Relaxed surfaces of GaIn2N3 (Cm)

Miller indices refer to the conventional cell with roughly a = 5.9 Å, b = 10.3 Å, c = 8.5 Å, beta = 103.4°. A slab's termination, or an adsorbate's site, needn't be the most stable one. Unless it was free, the lattice is the bulk crystal's, which may come from another functional.

A (010) slab (6 Ga, 12 In and 18 N atoms), relaxed in r2SCAN with the first 12 atoms held:
36
Lattice="5.9259 0 0 1.9503 8.2941 0 0 0 23.0346" pbc="T T F"
In 0.031 0.017 10.637
In 3.913 2.747 10.634
In 5.9 5.535 10.628
N 3.875 0.588 10.726
N 5.982 3.363 10.716
N 2.031 6.161 10.707
N 1.147 0.816 12.309
Ga 1.031 2.783 12.309
N 2.834 3.569 12.309
Ga 2.93 5.533 12.309
N 4.75 6.289 12.309
Ga 4.865 8.269 12.309
N 4.108 0.881 7.221
N 5.815 3.61 7.152
N 1.738 6.334 7.233
Ga 6.066 5.416 7.427
Ga 4.236 2.699 7.463
Ga 7.583 8.16 7.45
N 0.914 0.605 8.737
In 2.964 0.033 8.796
In 0.977 2.746 8.789
N 3.011 3.392 8.756
In 2.944 5.547 8.802
N 4.963 6.191 8.775
N 3.883 0.585 13.911
N 5.949 3.384 13.899
N 2.061 6.159 13.945
In 0.027 0.01 14.02
In 3.902 2.731 14.006
In 5.937 5.551 14.013
In 1.073 2.647 15.619
In 3.167 5.38 15.65
In 4.771 8.183 15.657
N 0.87 0.604 15.896
N 3.008 3.332 15.888
N 5.086 6.153 15.889

A (010) slab (6 Ga, 12 In and 18 N atoms), relaxed in r2SCAN:
36
Lattice="5.9259 0 0 1.9503 8.2941 0 0 0 22.8409" pbc="T T F"
N 3.832 0.595 7.197
N 5.951 3.344 7.209
N 2.075 6.203 7.201
In 6.086 5.411 7.317
In 7.766 8.247 7.332
In 3.998 2.651 7.354
N 1.144 0.834 8.84
Ga 0.992 2.791 8.807
N 2.786 3.604 8.832
Ga 2.952 5.573 8.794
N 4.775 6.302 8.814
Ga 4.864 8.282 8.782
N 3.863 0.608 10.415
N 5.953 3.379 10.438
N 2.05 6.178 10.445
In 0.027 0.039 10.547
In 3.875 2.773 10.54
In 5.908 5.558 10.543
In 2.99 0.039 12.294
In 0.912 2.773 12.301
In 2.945 5.558 12.298
N 0.9 0.608 12.426
N 2.99 3.379 12.403
N 5.013 6.178 12.396
N 4.107 0.834 14.001
Ga 3.955 2.791 14.034
N 5.749 3.604 14.009
Ga 5.914 5.573 14.046
N 1.812 6.302 14.026
Ga 7.827 8.282 14.059
In 1.035 2.651 15.486
In 3.123 5.411 15.524
In 4.803 8.247 15.509
N 0.869 0.595 15.644
N 2.988 3.344 15.632
N 5.038 6.203 15.64

A (33-1) slab (18 Ga, 36 In and 54 N atoms), relaxed in r2SCAN with the first 36 atoms held:
108
Lattice="5.932 0 0 -0.0374 24.8823 0 0 0 23.1833" pbc="T T F"
N 4.011 4.734 10.637
N 4.028 10.307 10.592
N 5.836 16.009 10.611
N 5.8 2.142 10.748
Ga 3.963 2.77 10.725
In 2.02 5.556 10.733
N 2.119 7.715 10.741
Ga 3.97 8.328 10.698
In 1.997 11.062 10.748
In 5.897 13.85 10.696
In 5.884 19.356 10.715
N 5.767 21.528 10.737
In 5.848 24.874 10.746
In 1.976 16.58 10.787
Ga 3.9 22.108 10.784
N 2.032 13.234 10.857
N 2.012 18.731 10.859
N 3.842 24.076 10.88
N 3.054 2.018 12.304
N 4.862 7.719 12.322
N 2.999 21.326 12.348
Ga 2.996 0.038 12.409
In 4.923 5.561 12.407
In 4.91 11.067 12.427
N 4.793 13.238 12.448
Ga 2.951 19.363 12.437
In 1.009 22.149 12.444
In 1.023 2.773 12.459
In 1.002 8.29 12.498
Ga 2.926 13.819 12.495
In 4.874 16.584 12.457
N 4.788 18.735 12.459
N 1.107 24.308 12.452
N 1.058 4.945 12.568
N 1.038 10.441 12.57
N 2.868 15.786 12.591
N 1.844 7.713 7.14
N 0.077 1.968 7.245
N 0.011 21.228 7.232
N 1.829 13.256 7.259
N 1.874 18.697 7.284
N 4.038 24.265 7.287
In 4.195 2.938 7.449
N 4.008 4.995 7.38
In 2.045 5.679 7.431
N 4.044 10.42 7.374
In 2.122 11.216 7.415
In 3.793 8.378 7.49
N 5.823 15.714 7.487
In 1.741 16.649 7.453
In 4.154 22.214 7.465
Ga 5.73 0.175 7.568
Ga 0.193 19.424 7.562
Ga 0.143 13.897 7.667
N 4.953 12.993 8.927
Ga 4.931 16.582 8.946
N 5.007 18.548 8.866
N 0.892 24.263 8.887
In 1.01 2.769 9
N 0.814 4.925 9.01
Ga 4.887 5.535 9.039
In 0.923 8.299 8.99
N 0.862 10.442 8.996
Ga 4.95 11.028 8.959
In 2.992 13.864 8.973
N 3.084 16.001 9.005
In 3 19.327 8.984
In 0.96 22.114 8.952
In 2.942 24.874 9.016
N 3.048 2.143 9.11
N 4.859 7.491 9.146
N 3.001 21.497 9.132
N 2.06 18.582 14.042
N 1.997 13.023 14.073
N 3.835 24.305 14.066
In 5.923 -0.002 14.241
In 3.96 2.777 14.195
N 3.818 4.946 14.183
Ga 1.966 5.548 14.243
In 3.896 8.313 14.226
N 3.822 10.45 14.197
Ga 1.989 11.064 14.177
In 0.018 13.853 14.199
N 0.137 15.996 14.185
Ga 1.993 16.607 14.171
In 0.043 19.321 14.213
In 3.904 22.15 14.17
N 0.069 2.147 14.317
N 1.912 7.501 14.312
N 0.007 21.482 14.253
Ga 0.803 8.462 15.545
Ga 1.229 2.977 15.6
Ga 1.129 22.225 15.599
In 5.145 5.683 15.711
N 1.065 10.283 15.685
In 3.072 13.946 15.678
In 2.707 0.105 15.763
N 1.074 4.801 15.788
In 5.123 11.176 15.764
N 2.848 15.998 15.793
In 4.815 16.703 15.781
In 3.116 19.455 15.75
N 2.856 2.15 15.908
N 5.064 7.737 15.915
N 2.793 21.487 15.893
N 4.986 13.226 16.046
N 0.858 24.01 15.963
N 5.042 18.733 16.053

A (20-1) slab (12 Ga, 24 In and 36 N atoms), relaxed in r2SCAN with the first 36 atoms held:
72
Lattice="9.8095 0 0 4.425 8.7548 0 0 0 24.9289" pbc="T T F"
N 9.101 5.598 10.111
N 11.088 2.667 10.338
N 7.382 8.693 10.338
In 9.228 1.606 10.549
Ga 7.439 4.575 10.466
In 5.596 7.512 10.549
N 4.392 2.701 10.821
N 12.537 5.841 10.98
N 10.868 8.555 10.98
Ga 2.742 1.686 11.154
In 10.738 4.631 11.162
In 8.977 7.495 11.162
N 7.85 2.969 11.493
N 6.191 5.666 11.493
In 6.077 1.771 11.793
In 4.321 4.625 11.793
N 13.969 8.592 11.754
Ga 12.294 7.561 11.877
N 2.29 1.408 13.052
N 10.38 4.504 13.279
N 8.702 7.233 13.279
Ga 0.628 0.386 13.407
In 8.594 3.322 13.491
In 6.842 6.171 13.491
N 11.815 7.267 13.762
N 5.726 1.651 13.921
N 4.057 4.365 13.921
In 3.927 0.442 14.103
In 2.166 3.305 14.103
Ga 10.165 6.252 14.095
N 9.189 1.477 14.435
N 5.463 7.534 14.435
In 7.319 0.435 14.734
N 7.158 4.402 14.695
In 3.69 6.336 14.734
Ga 5.482 3.372 14.818
N 1.663 1.023 7.293
N 9.74 4.087 7.437
N 8.041 6.849 7.437
In 8.087 2.968 7.794
In 6.297 5.879 7.794
Ga 0.214 0.131 7.882
In 3.408 0.111 8.031
In 1.636 2.992 8.031
N 5.138 1.299 8.104
N 3.477 4 8.104
Ga 9.514 5.852 8.106
N 11.114 6.835 8.07
N 8.507 1.038 8.558
N 4.764 7.124 8.558
In 6.624 0.015 8.776
N 6.525 4.013 8.806
In 3.002 5.905 8.776
Ga 4.837 2.975 8.892
N 9.69 5.96 15.983
N 3.616 0.331 16.318
N 1.926 3.078 16.318
Ga 8.041 4.945 16.367
In 9.878 1.98 16.478
In 6.223 7.923 16.478
Ga 3.469 2.133 16.745
N 5.071 3.119 16.835
N 6.941 0.127 16.98
N 3.244 6.137 16.98
In 11.201 4.994 17.172
In 9.51 7.744 17.172
N 8.559 3.389 17.372
N 6.885 6.11 17.372
Ga 12.997 7.994 17.405
In 6.898 2.196 17.495
In 5.071 5.166 17.495
N 0.301 0.185 17.557

A (130) slab (12 Ga, 24 In and 36 N atoms), relaxed in r2SCAN with the first 36 atoms held:
72
Lattice="8.5203 0 0 -2.0347 10.0639 0 0 0 24.9158" pbc="T T F"
In 3.594 4.215 10.116
In 4.273 0.822 10.18
Ga 2.862 7.61 10.184
N 5.704 4.655 10.27
N 6.382 1.168 10.493
N 4.751 8.095 10.471
In 1.104 1.939 10.837
In 0.425 5.326 10.782
Ga -0.249 8.659 10.806
N 2.521 5.867 11.001
N 1.684 8.965 10.988
N 3.199 2.39 11.207
In 5.784 6.464 11.448
Ga 5.164 9.74 11.449
In 6.462 3.068 11.518
N -1.402 10.033 11.622
N -0.655 6.965 11.663
N 0.024 3.497 11.854
Ga 3.541 2.506 13.129
In 2.916 5.782 13.126
In 2.238 9.175 13.061
N 4.348 9.615 13.216
N 5.429 2.991 13.417
N 5.026 6.128 13.439
In 1.104 0.222 13.728
Ga 0.429 3.555 13.752
In -0.253 6.898 13.783
N 3.199 0.763 13.947
N 2.363 3.861 13.934
N 1.842 7.35 14.153
In 6.462 1.36 14.394
Ga 5.843 4.636 14.394
In 5.105 8.028 14.464
N 0.024 1.861 14.609
N -0.724 4.929 14.568
N -1.333 8.456 14.8
In 3.026 9.329 7.25
N 5.044 9.753 7.332
In 3.763 5.963 7.403
N 5.772 6.286 7.537
Ga 4.306 2.659 7.565
N 6.054 3.117 7.6
In 0.374 7.065 7.727
In 1.738 0.293 7.86
N 3.79 0.876 7.936
N 2.983 4.014 7.893
Ga 1.127 3.719 8.134
N 2.48 7.466 8.194
In 7.107 1.494 8.433
Ga 6.49 4.768 8.443
In 5.773 8.162 8.534
N 0.697 1.978 8.634
N -0.051 5.092 8.589
N -0.663 8.56 8.888
In 2.828 4.046 16.073
Ga 2.113 7.46 16.127
In 3.501 0.643 16.151
N 4.947 4.489 16.152
N 5.616 1 16.383
N 4.008 7.965 16.373
N 0.919 8.787 16.725
N 1.845 5.731 16.792
Ga -0.954 8.505 16.804
In 0.499 1.806 16.933
In -0.192 5.221 16.879
Ga 4.657 9.64 17.003
N 2.549 2.244 17.053
In 5.937 2.93 17.204
In 5.156 6.349 17.152
N 6.403 9.896 17.395
N 7.097 6.804 17.496
N -0.678 3.359 17.744
